Relaxed crystal structures

LiGaO2 (I-42d), relaxed in r2SCAN+rVV10:
{"group": "I-42d", "cell": {"a": 4.429, "c": 8.645}, "sites": [["Li", "4a", 0, 0, 0], ["Ga", "4b", 0, 0, 0.5], ["O", "8d", 0.2711, 0.25, 0.125]]}

CaSnP2 (I-42d), relaxed in r2SCAN+rVV10:
{"group": "I-42d", "cell": {"a": 6.859, "c": 8.928}, "sites": [["Ca", "4a", 0, 0, 0], ["Sn", "4b", 0, 0, 0.5], ["P", "8d", 0.2927, 0.25, 0.125]]}

LiAlO2 (I-42d), relaxed in r2SCAN+rVV10:
{"group": "I-42d", "cell": {"a": 4.381, "c": 8.317}, "sites": [["Li", "4a", 0, 0, 0], ["Al", "4b", 0, 0, 0.5], ["O", "8d", 0.2913, 0.25, 0.125]]}

LiAlO2 (I-42d), relaxed in r2SCANh:
{"group": "I-42d", "cell": {"a": 4.386, "c": 8.307}, "sites": [["Li", "4a", 0, 0, 0], ["Al", "4b", 0, 0, 0.5], ["O", "8d", 0.2929, 0.25, 0.125]]}

NaAlO2 (I-42d), relaxed in r2SCAN+rVV10:
{"group": "I-42d", "cell": {"a": 5.022, "c": 7.604}, "sites": [["Na", "4a", 0, 0, 0], ["Al", "4b", 0, 0, 0.5], ["O", "8d", 0.3429, 0.25, 0.125]]}

RbScO2 (I-42d), relaxed in r2SCAN+rVV10:
{"group": "I-42d", "cell": {"a": 5.971, "c": 8.375}, "sites": [["Rb", "4a", 0, 0, 0], ["Sc", "4b", 0, 0, 0.5], ["O", "8d", 0.3721, 0.25, 0.125]]}

NaAlO2 (P41212), relaxed in r2SCAN+rVV10:
{"group": "P4_12_12", "cell": {"a": 5.277, "c": 7.065}, "sites": [["Na", "4a", 0.7917, 0.7917, 0], ["Al", "4a", 0.1903, 0.1903, 0], ["O", "8b", 0.3641, 0.2703, 0.797]]}
